Relaxed structures: F-43m GaP(110) on Fd-3m MgAl2O4(110)

2 cells of GaP(110) on 1 of MgAl2O4(110), with [001] along [1-10]; the film is strained by +4.9% and +4.9% in the plane and −2.0% along its normal. The learned potential PET-MAD placed the film on the substrate, for up to three pairs of terminations. DFT then relaxed up to 6 Å on each side of the interface, with the rest of the substrate held and the rest of the film rigid, and the same atoms of each slab alone.

The strained slab of F-43m GaP(110) alone (20 Ga and 20 P atoms), relaxed in r2SCAN+rVV10:
40
Lattice="5.7005 0 0 0 8.0617 0 0 0 30.24" pbc="T T F"
P 0.737 3.002 6.525
P 0.737 7.032 6.526
Ga 1.839 0.986 7.106
Ga 1.84 5.017 7.106
P 3.705 0.987 8.523
Ga 5.073 3.002 8.472
P 3.706 5.018 8.523
Ga 5.073 7.033 8.472
Ga 2.21 0.987 10.428
P 0.813 3.002 10.407
Ga 2.21 5.018 10.428
P 0.813 7.033 10.407
P 3.682 0.987 12.299
Ga 5.068 3.002 12.299
P 3.682 5.017 12.299
Ga 5.068 7.033 12.299
Ga 2.218 0.987 14.181
P 0.832 3.002 14.181
Ga 2.218 5.018 14.181
P 0.832 7.033 14.181
P 3.682 0.987 16.063
Ga 5.068 3.002 16.064
P 3.682 5.017 16.063
Ga 5.068 7.033 16.064
Ga 2.218 0.987 17.946
P 0.832 3.002 17.945
Ga 2.218 5.018 17.946
P 0.832 7.033 17.945
P 3.66 0.988 19.833
Ga 5.058 3.003 19.81
P 3.66 5.019 19.833
Ga 5.058 7.034 19.81
P 0.844 3.001 21.714
P 0.844 7.032 21.714
Ga 2.216 0.986 21.764
Ga 2.216 5.017 21.764
Ga 4.689 2.999 23.152
Ga 4.689 7.029 23.152
P 3.573 0.982 23.718
P 3.573 5.013 23.718
